Relaxed structures: F-43m BP(110) on P-3m1 SrMg2As2(10-11)

5 cells of BP(110) on 2 of SrMg2As2(10-11), with [001] along [1-210]; the film is strained by +3.9% and −2.8% in the plane and +0.5% along its normal. The learned potential PET-MAD placed the film on the substrate, for up to three pairs of terminations. DFT then relaxed up to 6 Å on each side of the interface, with the rest of the substrate held and the rest of the film rigid, and the same atoms of each slab alone.

The interface (24 As, 70 B, 24 Mg, 70 P and 12 Sr atoms), relaxed in r2SCAN+rVV10:
200
Lattice="4.402 0 0 0 16.6283 0 0 0 56" pbc="T T F"
Mg 2.199 4.292 6.992
Mg 4.4 12.606 6.992
As 4.401 5.594 7.404
As 2.2 13.909 7.404
Sr 2.199 7.932 7.671
Sr 4.4 16.247 7.671
As 2.199 1.861 7.904
As 4.4 10.175 7.904
Mg 4.401 3.101 8.742
Mg 2.2 11.416 8.742
Mg 4.401 6.01 10.05
Mg 2.2 14.324 10.05
As 2.199 7.33 10.798
As 4.4 15.645 10.798
Sr 2.199 1.328 11.071
Sr 4.4 9.642 11.071
As 4.401 3.625 11.34
As 2.2 11.939 11.34
Mg 2.201 4.927 12.061
Mg 0 13.241 12.061
Mg 2.201 7.78 13.449
Mg 0 16.094 13.449
As 2.201 0.765 14.209
As 0 9.079 14.209
Sr 0 3.07 14.449
Sr 2.201 11.384 14.449
As 2.201 5.376 14.69
As 0 13.69 14.69
Mg 0 6.675 15.449
Mg 2.201 14.989 15.449
Mg 2.201 1.213 16.837
Mg 0 9.528 16.837
As 0 2.513 17.597
As 2.201 10.827 17.597
Sr 2.201 4.818 17.837
Sr 0 13.132 17.837
As 0 7.124 18.077
As 2.201 15.438 18.077
Mg 0 0.109 18.837
Mg 2.201 8.423 18.837
Mg 0 2.961 20.225
Mg 2.201 11.276 20.225
As 0.005 12.588 20.931
As 2.196 4.247 21.006
Sr 2.212 14.898 21.212
Sr 4.385 6.577 21.267
As 0.049 0.564 21.495
As 2.159 8.876 21.508
Mg 2.265 1.83 22.242
Mg 4.349 10.204 22.232
Mg 4.344 13.105 23.535
Mg 2.235 4.778 23.624
As 2.208 14.398 24.309
As 4.38 6.029 24.421
Sr 2.07 8.329 24.792
As 4.21 10.713 24.842
Sr 0.072 16.577 24.778
As 2.384 2.301 24.929
Mg 2.011 12.027 25.464
Mg 0.144 3.673 25.579
P 1.558 0.224 27.719
P 1.547 3.606 27.805
P 1.623 6.935 27.795
P 1.601 13.521 27.782
P 1.653 10.206 27.863
B 2.532 1.913 28.001
B 2.51 5.256 28.19
B 2.549 11.882 28.248
B 2.512 15.206 28.152
B 2.551 8.56 28.285
P 3.846 1.908 29.447
B 0.539 0.238 29.48
B 0.527 3.583 29.525
P 3.863 5.238 29.52
B 0.553 6.898 29.515
B 0.557 10.22 29.535
P 3.897 11.883 29.546
B 0.553 13.538 29.519
P 3.866 15.206 29.497
P 3.912 8.559 29.556
P 1.653 0.246 31.099
B 2.743 1.905 31.105
P 1.653 3.567 31.12
B 2.743 5.232 31.148
P 1.667 6.891 31.129
P 1.676 10.223 31.138
P 1.667 13.551 31.126
B 2.748 15.214 31.132
B 2.755 8.556 31.158
B 2.756 11.887 31.157
B 0.558 0.247 32.731
P 3.865 1.905 32.724
B 0.555 3.565 32.74
P 3.871 5.228 32.743
B 0.556 6.893 32.742
B 0.558 10.222 32.745
B 0.557 13.552 32.741
P 3.87 15.215 32.736
P 3.875 8.557 32.752
P 3.876 11.887 32.75
P 1.669 0.244 34.348
B 2.756 1.907 34.348
P 1.669 3.57 34.348
B 2.756 5.233 34.348
P 1.669 6.896 34.348
B 2.756 8.559 34.348
P 1.669 10.221 34.348
B 2.756 11.884 34.348
P 1.669 13.547 34.348
B 2.756 15.21 34.348
B 0.555 0.244 35.957
P 3.87 1.907 35.956
B 0.555 3.57 35.957
P 3.87 5.233 35.956
B 0.555 6.896 35.957
P 3.87 8.558 35.956
B 0.555 10.221 35.957
P 3.87 11.884 35.956
B 0.555 13.547 35.957
P 3.87 15.21 35.956
P 1.669 0.244 37.565
B 2.756 1.907 37.565
P 1.669 3.57 37.565
B 2.756 5.233 37.565
P 1.669 6.896 37.565
B 2.756 8.559 37.565
P 1.669 10.221 37.565
B 2.756 11.884 37.565
P 1.669 13.547 37.565
B 2.756 15.21 37.565
B 0.555 0.244 39.174
P 3.87 1.907 39.173
B 0.555 3.57 39.174
P 3.87 5.233 39.173
B 0.555 6.896 39.174
P 3.87 8.558 39.173
B 0.555 10.221 39.174
P 3.87 11.884 39.173
B 0.555 13.547 39.174
P 3.87 15.21 39.173
P 1.669 0.244 40.781
B 2.756 1.907 40.782
P 1.669 3.57 40.781
B 2.756 5.233 40.782
P 1.669 6.896 40.781
B 2.756 8.559 40.782
P 1.669 10.221 40.781
B 2.756 11.884 40.782
P 1.669 13.547 40.781
B 2.756 15.21 40.782
B 0.555 0.244 42.39
P 3.87 1.907 42.39
B 0.555 3.57 42.39
P 3.87 5.233 42.39
B 0.555 6.896 42.39
P 3.87 8.558 42.39
B 0.555 10.221 42.39
P 3.87 11.884 42.39
B 0.555 13.547 42.39
P 3.87 15.21 42.39
P 1.669 0.244 43.998
B 2.756 1.907 43.999
P 1.669 3.57 43.998
B 2.756 5.233 43.999
P 1.669 6.896 43.998
B 2.756 8.559 43.999
P 1.669 10.221 43.998
B 2.756 11.884 43.999
P 1.669 13.547 43.998
B 2.756 15.21 43.999
B 0.553 0.245 45.596
P 3.867 1.907 45.611
B 0.553 3.57 45.596
P 3.867 5.233 45.611
B 0.553 6.896 45.596
P 3.867 8.559 45.611
B 0.553 10.222 45.596
P 3.867 11.884 45.611
B 0.553 13.547 45.596
P 3.867 15.21 45.611
P 1.693 0.246 47.214
B 2.761 1.908 47.24
P 1.693 3.571 47.214
B 2.761 5.233 47.24
P 1.693 6.897 47.214
B 2.761 8.559 47.24
P 1.693 10.223 47.214
B 2.761 11.885 47.24
P 1.693 13.548 47.214
B 2.761 15.21 47.24
B 0.324 0.248 48.516
B 0.324 3.573 48.516
B 0.324 6.899 48.516
B 0.324 10.225 48.516
B 0.324 13.55 48.516
P 3.812 1.909 48.971
P 3.812 5.234 48.971
P 3.812 8.56 48.971
P 3.812 11.886 48.971
P 3.812 15.211 48.971

The strained slab of F-43m BP(110) alone (70 B and 70 P atoms), relaxed in r2SCAN+rVV10:
140
Lattice="4.402 0 0 0 16.6283 0 0 0 34.56" pbc="T T F"
P 1.582 0.246 6.668
P 1.584 3.572 6.668
P 1.582 6.898 6.668
P 1.581 10.223 6.669
P 1.58 13.55 6.669
B 2.498 1.909 7.138
B 2.499 5.235 7.137
B 2.498 8.561 7.138
B 2.496 11.887 7.138
B 2.498 15.212 7.137
B 0.547 0.247 8.415
P 3.881 1.91 8.431
B 0.547 3.572 8.414
P 3.881 5.236 8.43
B 0.548 6.899 8.415
P 3.88 8.56 8.431
B 0.545 10.224 8.415
P 3.879 11.887 8.431
B 0.545 13.55 8.416
P 3.879 15.213 8.431
P 1.66 0.247 10.031
P 1.658 3.573 10.032
P 1.659 6.898 10.033
P 1.658 10.224 10.031
P 1.659 13.549 10.031
B 2.744 1.91 10.052
B 2.745 5.235 10.052
B 2.744 8.561 10.053
B 2.744 11.886 10.053
B 2.744 15.212 10.053
B 0.552 0.246 11.647
B 0.551 3.572 11.648
B 0.55 6.899 11.649
B 0.552 10.225 11.648
B 0.553 13.548 11.648
P 3.865 1.909 11.651
P 3.865 5.235 11.651
P 3.864 8.563 11.652
P 3.864 11.886 11.652
P 3.866 15.211 11.652
P 1.661 0.246 13.257
B 2.748 1.909 13.258
P 1.661 3.572 13.257
B 2.748 5.235 13.258
P 1.661 6.897 13.257
B 2.748 8.56 13.258
P 1.661 10.223 13.257
B 2.748 11.886 13.258
P 1.661 13.549 13.257
B 2.748 15.212 13.258
B 0.547 0.246 14.866
P 3.862 1.909 14.866
B 0.547 3.572 14.866
P 3.862 5.234 14.866
B 0.547 6.897 14.866
P 3.862 8.56 14.866
B 0.547 10.223 14.866
P 3.862 11.886 14.866
B 0.547 13.549 14.866
P 3.862 15.211 14.866
P 1.661 0.246 16.474
B 2.748 1.909 16.475
P 1.661 3.572 16.474
B 2.748 5.235 16.475
P 1.661 6.897 16.474
B 2.748 8.56 16.475
P 1.661 10.223 16.474
B 2.748 11.886 16.475
P 1.661 13.549 16.474
B 2.748 15.212 16.475
B 0.547 0.246 18.083
P 3.862 1.909 18.083
B 0.547 3.572 18.083
P 3.862 5.234 18.083
B 0.547 6.897 18.083
P 3.862 8.56 18.083
B 0.547 10.223 18.083
P 3.862 11.886 18.083
B 0.547 13.549 18.083
P 3.862 15.211 18.083
P 1.661 0.246 19.691
B 2.748 1.909 19.692
P 1.661 3.572 19.691
B 2.748 5.235 19.692
P 1.661 6.897 19.691
B 2.748 8.56 19.692
P 1.661 10.223 19.691
B 2.748 11.886 19.692
P 1.661 13.549 19.691
B 2.748 15.212 19.692
B 0.547 0.246 21.3
P 3.862 1.909 21.299
B 0.547 3.572 21.3
P 3.862 5.234 21.299
B 0.547 6.897 21.3
P 3.862 8.56 21.299
B 0.547 10.223 21.3
P 3.862 11.886 21.299
B 0.547 13.549 21.3
P 3.862 15.211 21.299
P 1.661 0.246 22.908
B 2.748 1.909 22.909
P 1.661 3.572 22.908
B 2.748 5.235 22.909
P 1.661 6.897 22.908
B 2.748 8.56 22.909
P 1.661 10.223 22.908
B 2.748 11.886 22.909
P 1.661 13.549 22.908
B 2.748 15.212 22.909
B 0.544 0.246 24.506
P 3.859 1.909 24.52
B 0.544 3.572 24.506
P 3.859 5.235 24.52
B 0.544 6.898 24.506
P 3.859 8.561 24.52
B 0.544 10.223 24.506
P 3.859 11.886 24.52
B 0.544 13.549 24.506
P 3.859 15.212 24.52
P 1.684 0.247 26.123
B 2.753 1.909 26.149
P 1.684 3.573 26.123
B 2.753 5.235 26.149
P 1.684 6.899 26.123
B 2.753 8.561 26.149
P 1.684 10.224 26.123
B 2.753 11.886 26.149
P 1.684 13.55 26.123
B 2.753 15.212 26.149
B 0.315 0.25 27.425
B 0.315 3.575 27.425
B 0.315 6.901 27.425
B 0.315 10.227 27.425
B 0.315 13.552 27.425
P 3.803 1.911 27.881
P 3.803 5.236 27.881
P 3.803 8.562 27.881
P 3.803 11.888 27.881
P 3.803 15.213 27.881
